Relaxed structures from a DFT study of a vacancy of O in SiO2 (P3221)

They can include metastable forms and reference structures, such as a clean host or a free molecule. Learned potentials proposed many of the starting structures, and made any amorphous part.

A periodic cell (O95Si48), relaxed in HSE06:
143
Lattice="-12.2981 4.2602 0 -2.4596 -12.7805 0 7.3788 4.2602 10.8321" pbc="T T T"
Si -3.648 -6.303 0.038
Si -13.504 -6.247 0.018
Si -6.062 -1.999 0
Si -1.166 -2.001 0.008
O -4.632 -10.274 0.642
O -12.055 -5.959 0.641
O -7.085 -6.016 0.646
O -4.607 -1.783 0.647
O -11.998 2.495 0.627
O -2.183 -6.128 0.675
O -9.559 -1.734 0.674
O -7.057 2.532 0.661
O -9.588 -6.603 1.028
O -12.005 -2.606 1.075
O -9.516 1.786 1.112
O -2.187 -11.01 1.19
O -4.649 -6.781 1.204
O -7.085 -2.466 1.153
O -2.153 -2.502 1.18
O -4.615 1.752 1.159
Si -3.647 -10.771 1.817
Si -1.124 -6.602 1.798
Si -11.012 -6.454 1.761
Si -6.108 -6.517 1.826
Si -3.613 -2.275 1.816
Si -8.535 -2.237 1.81
Si -10.964 2.009 1.766
Si -6.063 2 1.815
O -11.515 -7.838 2.425
O -9.035 -3.628 2.444
O -11.431 0.606 2.4
O -6.596 0.616 2.439
O -1.604 -7.955 2.535
O -6.618 -7.892 2.484
O -4.138 -3.652 2.462
O -1.703 0.627 2.454
O -10.918 -5.374 2.95
O -0.994 -5.434 2.904
O 1.404 -1.126 2.919
O -3.58 -9.644 2.966
O -6.034 -5.387 2.975
O -3.554 -1.155 2.972
O -8.465 -1.131 2.979
O -5.974 3.089 3.002
Si -0.077 -4.279 3.543
Si -2.614 -8.553 3.649
Si -9.968 -4.254 3.599
Si -5.085 -4.258 3.619
Si -7.526 0.011 3.61
Si -2.618 -0.016 3.614
Si -9.985 4.288 3.577
Si -7.507 -8.549 3.657
O -1.007 -3.114 4.146
O -3.526 -7.365 4.236
O -8.453 1.164 4.24
O -8.455 -7.426 4.31
O -10.908 -3.123 4.25
O -6.011 -3.109 4.26
O -3.552 1.11 4.275
O 1.338 1.108 4.27
O -9.038 -4.899 4.746
O 0.827 -4.876 4.738
O -9.045 3.663 4.73
O -4.16 -4.885 4.782
O -6.605 -0.609 4.777
O -1.672 -0.649 4.76
O -4.093 3.605 4.803
O -1.808 -9.235 4.87
Si -1.136 -2.051 5.345
Si -8.552 -6.271 5.43
Si -3.621 -6.266 5.407
Si 1.319 -6.257 5.4
Si -6.078 -1.988 5.418
Si -8.546 2.287 5.392
Si -3.641 2.2 5.459
Si 1.189 2.156 5.492
O -4.619 -1.734 6.039
O -7.112 -6.023 6.101
O -2.175 -6.016 6.064
O -9.526 -1.778 6.051
O 0.27 -1.773 6.075
O 2.633 2.434 6.15
O -7.115 2.542 6.073
O -2.23 2.337 6.213
O -2.176 -2.64 6.423
O -4.634 -6.791 6.545
O 2.739 -2.48 6.539
O 0.297 -6.733 6.551
O -7.069 -2.485 6.591
O 0.193 1.566 6.634
O -4.704 1.707 6.558
O -7.142 6.046 6.559
Si -3.532 -2.163 7.146
Si -6.059 -6.489 7.228
Si -1.153 -6.509 7.21
Si -8.535 -2.271 7.221
Si 1.3 -2.262 7.216
Si -6.126 2.015 7.229
Si 3.721 1.991 7.25
Si -1.225 1.848 7.396
O -1.648 -7.9 7.849
O -9.051 -3.654 7.864
O 0.81 -3.651 7.862
O 3.283 0.599 7.929
O -6.672 0.656 7.89
O -4.108 4.942 7.939
O -4.076 -3.403 8.002
O -3.21 -0.871 8.047
O -5.905 -5.306 8.307
O -1.082 -5.391 8.371
O 3.796 -5.412 8.38
O 1.381 -1.144 8.379
O -5.99 3.147 8.366
O -1.037 3.099 8.416
O 3.814 3.129 8.388
Si -2.337 0.241 8.83
Si 2.304 -8.521 9.026
Si -0.145 -4.252 9.016
Si -5.025 -4.179 9.041
Si -7.593 0 9.035
Si -5.07 4.276 9.047
Si -0.106 4.262 9.021
Si 2.319 -0.022 9.059
O -1.066 -3.086 9.63
O -3.411 1.194 9.597
O 1.378 -7.368 9.66
O -6.039 -3.134 9.723
O 3.752 -3.145 9.693
O 1.376 1.125 9.686
O -6.031 5.397 9.684
O -1.024 5.422 9.657
O -1.472 -0.524 9.984
O -4.087 -4.851 10.166
O 0.763 -4.878 10.193
O 3.228 -0.651 10.235
O -6.655 -0.622 10.188
O -4.166 3.631 10.213
O 0.839 3.65 10.177
O 5.686 3.635 10.194
Si -1.129 -1.914 10.738
Si 1.295 -6.258 10.826
Si -3.601 2.244 10.805
Si -1.114 6.547 10.808
